Relaxed structures from a DFT study of BCl3 adsorbed on bare Ti(0001)

They can include metastable forms and reference structures, such as a clean host or a free molecule. Learned potentials proposed many of the starting structures, and made any amorphous part.

A slab (BCl3Ti64, net moment 5.6 μB), relaxed in r2SCAN+rVV10 with the first 32 atoms held:
68
Lattice="11.7103 0 0 -5.8552 10.1414 0 0 0 28" pbc="T T F"
Ti 0 1.69 5
Ti 2.928 1.69 5
Ti 5.855 1.69 5
Ti 8.783 1.69 5
Ti -1.464 4.226 5
Ti 1.464 4.226 5
Ti 4.391 4.226 5
Ti 7.319 4.226 5
Ti -2.928 6.761 5
Ti 0 6.761 5
Ti 2.928 6.761 5
Ti 5.855 6.761 5
Ti -4.391 9.296 5
Ti -1.464 9.296 5
Ti 1.464 9.296 5
Ti 4.391 9.296 5
Ti 1.464 0.845 7.313
Ti 4.391 0.845 7.313
Ti 7.319 0.845 7.313
Ti 10.246 0.845 7.313
Ti 0 3.381 7.313
Ti 2.928 3.381 7.313
Ti 5.855 3.381 7.313
Ti 8.783 3.381 7.313
Ti -1.464 5.916 7.313
Ti 1.464 5.916 7.313
Ti 4.391 5.916 7.313
Ti 7.319 5.916 7.313
Ti -2.928 8.451 7.313
Ti 0 8.451 7.313
Ti 2.928 8.451 7.313
Ti 5.855 8.451 7.313
Ti -4.259 9.374 9.639
Ti 4.273 9.376 9.63
Ti 5.859 1.682 9.733
Ti 5.863 6.608 9.679
Ti 0.007 6.776 9.725
Ti 2.9 1.728 9.804
Ti 8.811 1.724 9.797
Ti -1.443 4.188 9.799
Ti 1.457 4.193 9.799
Ti 4.334 4.228 9.754
Ti 7.377 4.231 9.753
Ti -3.002 6.802 9.766
Ti 3.015 6.809 9.772
Ti -1.442 9.228 9.797
Ti 1.46 9.229 9.8
Ti 0.007 1.603 9.855
Ti 5.856 8.522 11.578
Ti 4.408 0.808 11.916
Ti 7.301 0.812 11.92
Ti 5.855 3.404 11.89
Ti -1.476 5.962 11.884
Ti 1.492 5.964 11.889
Ti 2.98 3.404 12.026
Ti 8.732 3.404 12.018
Ti 4.423 5.928 12.001
Ti 7.3 5.927 11.999
Ti 0.009 8.411 12.009
Ti -3.041 8.454 12.026
Ti 3.067 8.464 12.037
Ti 1.463 0.713 12.078
Ti 10.244 0.724 12.059
Ti 0.007 3.357 12.098
B 5.795 9.239 13.517
Cl 1.64 2.483 13.843
Cl 10.075 2.494 13.832
Cl 5.762 9.6 15.234

A slab (BCl3Ti64, net moment 7.1 μB), relaxed in r2SCAN+rVV10 with the first 32 atoms held:
68
Lattice="11.7103 0 0 -5.8552 10.1414 0 0 0 28" pbc="T T F"
Ti 0 1.69 5
Ti 2.928 1.69 5
Ti 5.855 1.69 5
Ti 8.783 1.69 5
Ti -1.464 4.226 5
Ti 1.464 4.226 5
Ti 4.391 4.226 5
Ti 7.319 4.226 5
Ti -2.928 6.761 5
Ti 0 6.761 5
Ti 2.928 6.761 5
Ti 5.855 6.761 5
Ti -4.391 9.296 5
Ti -1.464 9.296 5
Ti 1.464 9.296 5
Ti 4.391 9.296 5
Ti 1.464 0.845 7.313
Ti 4.391 0.845 7.313
Ti 7.319 0.845 7.313
Ti 10.246 0.845 7.313
Ti 0 3.381 7.313
Ti 2.928 3.381 7.313
Ti 5.855 3.381 7.313
Ti 8.783 3.381 7.313
Ti -1.464 5.916 7.313
Ti 1.464 5.916 7.313
Ti 4.391 5.916 7.313
Ti 7.319 5.916 7.313
Ti -2.928 8.451 7.313
Ti 0 8.451 7.313
Ti 2.928 8.451 7.313
Ti 5.855 8.451 7.313
Ti 2.954 1.63 9.703
Ti 8.788 1.633 9.686
Ti 7.296 4.187 9.742
Ti 1.33 4.285 9.684
Ti 4.491 4.308 9.66
Ti 2.943 6.696 9.728
Ti 5.857 6.802 9.736
Ti 4.422 9.309 9.726
Ti 0.072 1.718 9.829
Ti 5.852 1.725 9.776
Ti -1.434 4.148 9.758
Ti -2.951 6.71 9.811
Ti -0.021 6.824 9.767
Ti -4.371 9.344 9.761
Ti -1.429 9.258 9.812
Ti 1.393 9.267 9.802
Ti 2.923 3.562 11.646
Ti 8.743 3.344 11.86
Ti 7.231 5.825 11.943
Ti 1.465 5.966 11.908
Ti 2.969 8.442 11.874
Ti 5.898 8.448 11.901
Ti 4.433 0.797 12.019
Ti 7.399 0.859 11.951
Ti 10.218 0.865 11.963
Ti 5.715 3.361 11.98
Ti -1.414 5.788 11.952
Ti 4.404 5.968 11.964
Ti -2.98 8.431 11.987
Ti 1.483 0.858 12.149
Ti 0.099 3.356 12.111
Ti 0.016 8.393 12.146
B 3.053 2.013 13.013
Cl 5.993 0.119 13.818
Cl -1.655 7.396 13.803
Cl -0.186 1.622 13.902

A slab (BCl3Ti64, net moment 11.1 μB), relaxed in rev-vdW-DF2 with the first 32 atoms held:
68
Lattice="11.6682 0 0 -5.8341 10.1049 0 0 0 27.8992" pbc="T T F"
Ti 0 1.684 4.982
Ti 2.917 1.684 4.982
Ti 5.834 1.684 4.982
Ti 8.751 1.684 4.982
Ti -1.459 4.211 4.982
Ti 1.459 4.211 4.982
Ti 4.375 4.211 4.982
Ti 7.293 4.211 4.982
Ti -2.917 6.737 4.982
Ti 0 6.737 4.982
Ti 2.917 6.737 4.982
Ti 5.834 6.737 4.982
Ti -4.375 9.262 4.982
Ti -1.459 9.262 4.982
Ti 1.459 9.262 4.982
Ti 4.375 9.262 4.982
Ti 1.459 0.842 7.287
Ti 4.375 0.842 7.287
Ti 7.293 0.842 7.287
Ti 10.209 0.842 7.287
Ti 0 3.369 7.287
Ti 2.918 3.369 7.287
Ti 5.834 3.369 7.287
Ti 8.751 3.369 7.287
Ti -1.459 5.895 7.287
Ti 1.459 5.895 7.287
Ti 4.375 5.895 7.287
Ti 7.293 5.895 7.287
Ti -2.917 8.421 7.287
Ti 0 8.421 7.287
Ti 2.918 8.421 7.287
Ti 5.834 8.421 7.287
Ti -1.477 4.249 9.65
Ti 1.471 4.25 9.646
Ti -2.892 6.703 9.65
Ti 2.886 6.706 9.648
Ti -1.419 9.254 9.646
Ti 1.415 9.251 9.649
Ti -0.001 1.629 9.667
Ti 2.81 1.622 9.735
Ti 8.852 1.625 9.737
Ti 5.829 1.756 9.654
Ti 4.436 4.172 9.654
Ti 7.227 4.17 9.653
Ti -0.008 6.732 9.702
Ti 5.832 6.854 9.737
Ti -4.424 9.29 9.665
Ti 4.414 9.286 9.662
Ti 0.006 3.302 11.727
Ti -2.974 8.46 11.727
Ti 2.982 8.458 11.728
Ti 4.397 0.839 11.783
Ti 7.271 0.839 11.783
Ti 2.927 3.389 11.782
Ti 8.739 3.391 11.788
Ti 4.363 5.877 11.784
Ti 7.307 5.872 11.787
Ti 5.836 3.37 11.914
Ti -1.454 5.898 11.874
Ti 1.452 5.899 11.865
Ti 0 8.413 11.866
Ti 1.401 0.807 12.177
Ti 10.281 0.806 12.168
Ti 5.841 8.501 12.168
B 11.668 -0.001 14.039
Cl 1.546 0.893 14.638
Cl 10.117 0.893 14.63
Cl 5.833 8.315 14.631

A slab (BCl3Ti64, net moment 3.3 μB), relaxed in vdW-DF2 with the first 32 atoms held:
68
Lattice="11.8977 0 0 -5.9488 10.3037 0 0 0 28.448" pbc="T T F"
Ti 0 1.717 5.08
Ti 2.975 1.717 5.08
Ti 5.949 1.717 5.08
Ti 8.924 1.717 5.08
Ti -1.487 4.294 5.08
Ti 1.487 4.294 5.08
Ti 4.461 4.294 5.08
Ti 7.436 4.294 5.08
Ti -2.975 6.869 5.08
Ti 0 6.869 5.08
Ti 2.975 6.869 5.08
Ti 5.949 6.869 5.08
Ti -4.461 9.445 5.08
Ti -1.487 9.445 5.08
Ti 1.487 9.445 5.08
Ti 4.461 9.445 5.08
Ti 1.487 0.859 7.43
Ti 4.461 0.859 7.43
Ti 7.436 0.859 7.43
Ti 10.41 0.859 7.43
Ti 0 3.435 7.43
Ti 2.975 3.435 7.43
Ti 5.949 3.435 7.43
Ti 8.924 3.435 7.43
Ti -1.487 6.011 7.43
Ti 1.487 6.011 7.43
Ti 4.461 6.011 7.43
Ti 7.436 6.011 7.43
Ti -2.975 8.586 7.43
Ti 0 8.586 7.43
Ti 2.975 8.586 7.43
Ti 5.949 8.586 7.43
Ti 5.942 1.788 9.837
Ti -1.502 4.333 9.837
Ti 1.494 4.335 9.828
Ti 4.517 4.262 9.838
Ti 7.372 4.263 9.837
Ti -2.954 6.838 9.832
Ti 2.942 6.842 9.828
Ti -1.45 9.443 9.832
Ti 1.445 9.438 9.837
Ti -0.002 1.672 9.86
Ti 2.867 1.659 9.935
Ti 9.017 1.663 9.936
Ti -0.013 6.877 9.891
Ti 5.945 6.991 9.935
Ti -4.516 9.476 9.869
Ti 4.501 9.47 9.86
Ti 4.495 0.85 12.018
Ti 7.404 0.851 12.021
Ti 0.013 3.374 11.954
Ti 2.98 3.462 12.014
Ti 8.914 3.466 12.022
Ti 4.441 5.992 12.015
Ti 7.46 5.985 12.018
Ti -3.015 8.609 11.953
Ti 3.033 8.605 11.954
Ti 5.955 3.431 12.122
Ti -1.485 6.011 12.101
Ti 1.483 6.013 12.086
Ti 0 8.585 12.101
Ti 1.432 0.817 12.417
Ti 10.489 0.814 12.397
Ti 5.958 8.654 12.416
B 11.893 0.006 14.338
Cl 1.564 0.909 14.967
Cl 10.324 0.911 14.954
Cl 5.944 8.498 14.966

A slab (BCl3Ti64, net moment 9.4 μB), relaxed in rev-vdW-DF2 with the first 32 atoms held:
68
Lattice="11.6682 0 0 -5.8341 10.1049 0 0 0 27.8992" pbc="T T F"
Ti 0 1.684 4.982
Ti 2.917 1.684 4.982
Ti 5.834 1.684 4.982
Ti 8.751 1.684 4.982
Ti -1.459 4.211 4.982
Ti 1.459 4.211 4.982
Ti 4.375 4.211 4.982
Ti 7.293 4.211 4.982
Ti -2.917 6.737 4.982
Ti 0 6.737 4.982
Ti 2.917 6.737 4.982
Ti 5.834 6.737 4.982
Ti -4.375 9.262 4.982
Ti -1.459 9.262 4.982
Ti 1.459 9.262 4.982
Ti 4.375 9.262 4.982
Ti 1.459 0.842 7.287
Ti 4.375 0.842 7.287
Ti 7.293 0.842 7.287
Ti 10.209 0.842 7.287
Ti 0 3.369 7.287
Ti 2.918 3.369 7.287
Ti 5.834 3.369 7.287
Ti 8.751 3.369 7.287
Ti -1.459 5.895 7.287
Ti 1.459 5.895 7.287
Ti 4.375 5.895 7.287
Ti 7.293 5.895 7.287
Ti -2.917 8.421 7.287
Ti 0 8.421 7.287
Ti 2.918 8.421 7.287
Ti 5.834 8.421 7.287
Ti 3.059 1.745 9.465
Ti 8.679 1.607 9.621
Ti -1.395 4.209 9.632
Ti 7.29 4.183 9.637
Ti 4.441 4.297 9.629
Ti 4.281 9.27 9.649
Ti 5.788 1.627 9.744
Ti 1.391 4.037 9.725
Ti -2.933 6.673 9.729
Ti 3.001 6.686 9.698
Ti -0.056 6.791 9.677
Ti 5.919 6.802 9.657
Ti -1.453 9.245 9.739
Ti 1.39 9.165 9.684
Ti -0.218 1.692 9.801
Ti -4.385 9.593 9.857
B 1.618 1.964 11.073
Ti 8.827 3.28 11.689
Ti 3.855 0.826 11.844
Ti 7.281 0.762 11.848
Ti 5.801 3.362 11.849
Ti 2.999 3.515 11.801
Ti 1.425 5.885 11.751
Ti -3.092 8.375 11.849
Ti 5.724 8.394 11.771
Ti 7.237 5.749 11.852
Ti -1.37 5.754 11.873
Ti 4.488 5.891 11.909
Ti 2.82 8.386 11.853
Ti 10.065 0.682 12.002
Ti -0.046 8.42 11.987
Ti 0.072 3.329 12.072
Ti 1.163 0.502 12.56
Cl 5.564 0.373 13.573
Cl -1.728 7.398 13.657
Cl -0.417 1.785 13.972

A slab (BCl3Ti64, net moment 2.4 μB), relaxed in vdW-DF2 with the first 32 atoms held:
68
Lattice="11.8977 0 0 -5.9488 10.3037 0 0 0 28.448" pbc="T T F"
Ti 0 1.717 5.08
Ti 2.975 1.717 5.08
Ti 5.949 1.717 5.08
Ti 8.924 1.717 5.08
Ti -1.487 4.294 5.08
Ti 1.487 4.294 5.08
Ti 4.461 4.294 5.08
Ti 7.436 4.294 5.08
Ti -2.975 6.869 5.08
Ti 0 6.869 5.08
Ti 2.975 6.869 5.08
Ti 5.949 6.869 5.08
Ti -4.461 9.445 5.08
Ti -1.487 9.445 5.08
Ti 1.487 9.445 5.08
Ti 4.461 9.445 5.08
Ti 1.487 0.859 7.43
Ti 4.461 0.859 7.43
Ti 7.436 0.859 7.43
Ti 10.41 0.859 7.43
Ti 0 3.435 7.43
Ti 2.975 3.435 7.43
Ti 5.949 3.435 7.43
Ti 8.924 3.435 7.43
Ti -1.487 6.011 7.43
Ti 1.487 6.011 7.43
Ti 4.461 6.011 7.43
Ti 7.436 6.011 7.43
Ti -2.975 8.586 7.43
Ti 0 8.586 7.43
Ti 2.975 8.586 7.43
Ti 5.949 8.586 7.43
Ti 8.903 1.655 9.84
Ti 7.522 4.189 9.78
Ti 1.384 4.317 9.816
Ti 4.641 4.438 9.774
Ti 5.875 6.922 9.816
Ti -0.001 6.958 9.848
Ti -4.487 9.266 9.763
Ti 4.499 9.504 9.835
Ti -0.141 1.745 9.864
Ti 2.933 1.755 9.856
Ti -1.4 4.261 9.896
Ti -2.871 6.823 9.895
Ti 3.01 6.774 9.878
Ti 1.363 9.477 9.895
Ti 5.804 1.754 9.976
Ti -1.596 9.527 10.051
Ti 1.389 0.609 11.869
Ti 3.198 3.693 11.852
Ti 7.376 5.947 11.91
Ti 1.46 6.019 12.014
Ti 2.939 8.592 11.969
Ti 7.447 0.918 12.091
Ti 8.973 3.437 12.055
Ti 6.046 3.6 12.078
Ti -1.329 5.88 12.114
Ti 5.844 8.533 12.104
Ti 10.331 0.774 12.158
Ti 4.518 6.097 12.247
Ti -3.156 8.476 12.15
Ti -0.026 8.564 12.215
Ti 4.244 0.996 12.335
Ti 0.429 3.216 12.299
B 2.412 2.102 13.023
Cl 5.969 0.208 14.01
Cl -1.426 2.628 13.966
Cl -1.707 7.532 13.997

A slab (Ti64, net moment 14.5 μB), relaxed in rev-vdW-DF2 with the first 32 atoms held:
64
Lattice="11.6682 0 0 -5.8341 10.1049 0 0 0 27.8992" pbc="T T F"
Ti 0 1.684 4.982
Ti 2.917 1.684 4.982
Ti 5.834 1.684 4.982
Ti 8.751 1.684 4.982
Ti -1.459 4.211 4.982
Ti 1.459 4.211 4.982
Ti 4.375 4.211 4.982
Ti 7.293 4.211 4.982
Ti -2.917 6.737 4.982
Ti 0 6.737 4.982
Ti 2.917 6.737 4.982
Ti 5.834 6.737 4.982
Ti -4.375 9.262 4.982
Ti -1.459 9.262 4.982
Ti 1.459 9.262 4.982
Ti 4.375 9.262 4.982
Ti 1.459 0.842 7.287
Ti 4.375 0.842 7.287
Ti 7.293 0.842 7.287
Ti 10.209 0.842 7.287
Ti 0 3.369 7.287
Ti 2.918 3.369 7.287
Ti 5.834 3.369 7.287
Ti 8.751 3.369 7.287
Ti -1.459 5.895 7.287
Ti 1.459 5.895 7.287
Ti 4.375 5.895 7.287
Ti 7.293 5.895 7.287
Ti -2.917 8.421 7.287
Ti 0 8.421 7.287
Ti 2.918 8.421 7.287
Ti 5.834 8.421 7.287
Ti -0.005 1.681 9.681
Ti 2.91 1.68 9.679
Ti 5.828 1.684 9.68
Ti 8.748 1.681 9.679
Ti -1.465 4.208 9.679
Ti 1.455 4.209 9.679
Ti 4.373 4.207 9.68
Ti 7.287 4.205 9.68
Ti -2.922 6.734 9.679
Ti -0.006 6.734 9.681
Ti 2.912 6.733 9.679
Ti 5.829 6.736 9.679
Ti -4.381 9.261 9.678
Ti -1.462 9.26 9.679
Ti 1.452 9.259 9.68
Ti 4.371 9.261 9.68
Ti 1.461 0.841 11.838
Ti 4.376 0.842 11.836
Ti 7.294 0.843 11.835
Ti 10.211 0.842 11.837
Ti 0.002 3.371 11.835
Ti 2.919 3.369 11.835
Ti 5.835 3.369 11.841
Ti 8.752 3.369 11.837
Ti -1.457 5.895 11.838
Ti 1.46 5.896 11.837
Ti 4.378 5.896 11.836
Ti 7.294 5.895 11.836
Ti -2.917 8.421 11.835
Ti 0.001 8.422 11.838
Ti 2.918 8.421 11.836
Ti 5.837 8.423 11.837
